Relaxed point defects in Cs2MgBr4 (I4/mmm)

Each is one defect in a periodic cell, named by the atoms that it adds and removes. Nearby atoms may have rearranged, and its site needn't be the most stable one. Unless it was free, the lattice is the bulk crystal's, which may come from another functional.

One Br vacancy (Br35Cs18Mg9, net moment 1 μB), relaxed in r2SCAN+rVV10:
62
Lattice="-8.021 -8.021 -8.7822 -16.042 0 -17.5644 16.042 16.042 0" pbc="T T T"
Cs -21.379 -5.347 -23.828
Br -18.71 -2.67 -23.668
Br -13.353 2.674 -23.677
Br -16.042 -5.347 -20.231
Br -10.689 -0.004 -20.243
Br -10.689 5.351 -20.243
Br -5.353 5.351 -20.243
Br -5.332 10.695 -20.234
Cs -13.384 -2.649 -20.073
Cs -13.358 2.674 -20.083
Cs -8.021 2.674 -20.091
Cs -2.658 7.996 -20.073
Mg -16.042 -5.347 -17.564
Br -13.378 -5.347 -17.564
Br -10.711 -2.67 -17.564
Br -16.042 -2.616 -17.564
Mg -10.688 0.004 -17.564
Br -13.366 0.062 -17.564
Br -10.664 2.674 -17.564
Br -5.378 2.674 -17.564
Mg -10.688 5.343 -17.564
Mg -5.354 5.343 -17.564
Br -8.021 5.362 -17.564
Br -5.331 8.018 -17.564
Mg -5.339 10.695 -17.564
Br -2.664 10.695 -17.564
Cs -13.384 -2.649 -15.055
Cs -2.658 7.996 -15.055
Cs -8.021 2.674 -15.038
Br -10.689 -0.004 -14.885
Br -5.353 5.351 -14.885
Br 0 10.695 -14.898
Br -8.021 -2.788 -11.453
Br -2.689 2.674 -11.452
Br 2.668 8.017 -11.461
Cs -5.363 -0.025 -11.291
Cs 0 5.336 -11.298
Cs 5.337 10.695 -11.301
Mg -8.021 -7.881 -8.782
Mg -8.021 -2.814 -8.782
Br -5.345 -2.735 -8.782
Br -8.021 -0.057 -8.782
Br -2.69 -0.003 -8.782
Mg -2.682 2.674 -8.782
Br 0 2.674 -8.782
Br 2.69 5.351 -8.782
Br 0 8.006 -8.782
Mg 2.667 8.025 -8.782
Br 5.345 8.083 -8.782
Br 5.345 13.307 -8.782
Cs -5.363 -0.025 -6.273
Cs 0 0.011 -6.267
Cs 0 5.336 -6.267
Cs 5.363 5.372 -6.273
Cs 5.337 10.695 -6.263
Br -2.689 2.674 -6.112
Br 2.668 8.017 -6.103
Br 8.021 8.136 -6.111
Br 8.021 13.254 -6.111
Br 0 0.115 -2.671
Cs 8.021 8.032 -2.515
Cs 13.384 13.393 -2.509
